Relaxed point defects in ScMn2SnSb2Ni2Co2 (I-4m2)

Each is one defect in a periodic cell, named by the atoms that it adds and removes. Nearby atoms may have rearranged, and its site needn't be the most stable one. Unless it was free, the lattice is the bulk crystal's, which may come from another functional.

One Co vacancy (Co19Mn20Ni20Sb20Sc10Sn10, net moment 2.3 μB), relaxed in r2SCAN:
99
Lattice="-4.2382 8.4765 0 8.4765 4.2382 0 8.4765 16.953 -17.9337" pbc="T T T"
Sc 8.477 16.956 -17.903
Sc 8.476 21.189 -17.903
Sn 6.358 23.311 -17.921
Sn 10.592 23.308 -17.927
Sc 8.478 25.425 -17.926
Sc 12.713 25.434 -17.926
Sn 10.6 27.551 -17.927
Ni 8.477 19.072 -16.407
Ni 12.718 19.068 -16.362
Ni 12.712 23.314 -16.362
Ni 4.238 23.344 -16.333
Ni 8.477 23.277 -16.332
Mn 14.832 19.074 -14.969
Sb 12.714 21.191 -14.953
Mn 6.358 23.31 -14.97
Mn 10.598 23.308 -14.968
Sb 8.474 17.029 -14.876
Mn 6.388 19.074 -14.948
Mn 10.566 19.07 -14.948
Sb 8.478 21.115 -14.876
Sb 4.234 21.2 -14.946
Sb 8.48 25.421 -14.946
Co 6.357 12.715 -13.45
Co 6.322 16.92 -13.451
Co 10.628 16.919 -13.45
Co 4.251 19.075 -13.454
Co 12.703 19.069 -13.454
Co 6.325 21.226 -13.45
Co 10.63 21.224 -13.451
Co 8.473 14.846 -13.446
Co 8.48 23.298 -13.446
Sb 6.349 14.83 -11.955
Mn 8.474 16.982 -11.953
Sb 2.127 19.077 -11.955
Sb 6.433 19.074 -12.025
Sb 10.519 19.071 -12.025
Mn 8.478 21.161 -11.953
Mn 8.478 12.716 -11.932
Sb 10.595 14.834 -11.949
Mn 4.238 16.953 -11.93
Mn 12.712 16.951 -11.932
Ni 4.204 14.833 -10.568
Ni 4.271 19.072 -10.569
Ni 8.472 14.831 -10.539
Ni 12.718 14.836 -10.539
Ni 8.476 19.072 -10.493
Sn 4.24 8.479 -8.963
Sc 6.362 10.597 -8.975
Sn 4.236 12.719 -8.973
Sn 8.479 12.71 -8.973
Sc 2.116 14.835 -8.997
Sc 6.353 14.832 -8.974
Sc 10.595 14.834 -8.967
Sn 4.238 16.953 -8.979
Sn 8.475 16.95 -8.963
Sc 6.36 19.071 -8.998
Ni 6.362 8.48 -7.402
Ni 2.122 12.714 -7.399
Ni 6.358 12.715 -7.404
Ni 10.593 12.716 -7.399
Ni 6.353 16.95 -7.402
Mn 4.24 8.479 -6.002
Sb 2.12 10.596 -5.98
Sb 6.358 10.596 -5.983
Sb 10.594 10.595 -5.991
Mn 0 12.713 -6.002
Mn 4.24 12.715 -6.002
Mn 8.475 12.714 -6.004
Sb 2.12 14.835 -5.989
Sb 6.355 14.834 -5.982
Mn 4.238 16.953 -6.003
Co 4.237 6.359 -4.488
Co 2.119 8.475 -4.484
Co 6.359 8.476 -4.483
Co 10.593 8.478 -4.483
Co -0.001 10.594 -4.484
Co 4.239 10.598 -4.481
Co 8.478 10.594 -4.483
Co 2.121 12.716 -4.483
Co 6.357 12.714 -4.482
Co 4.237 14.834 -4.482
Sb 4.238 4.239 -2.989
Mn 2.119 6.358 -2.965
Mn 6.355 6.358 -2.966
Sb 0 8.475 -2.984
Sb 4.238 8.477 -2.986
Sb 8.475 8.477 -2.978
Mn -2.118 10.595 -2.965
Mn 2.119 10.594 -2.964
Mn 6.358 10.595 -2.962
Sb 4.239 12.716 -2.977
Ni 2.12 4.241 -1.568
Ni -2.116 8.472 -1.565
Ni 2.119 8.476 -1.564
Ni 6.354 8.481 -1.565
Ni 2.117 12.711 -1.568
Sn 2.122 2.118 -0.004
Sc 4.238 4.238 0
Sn 6.355 6.358 -0.004
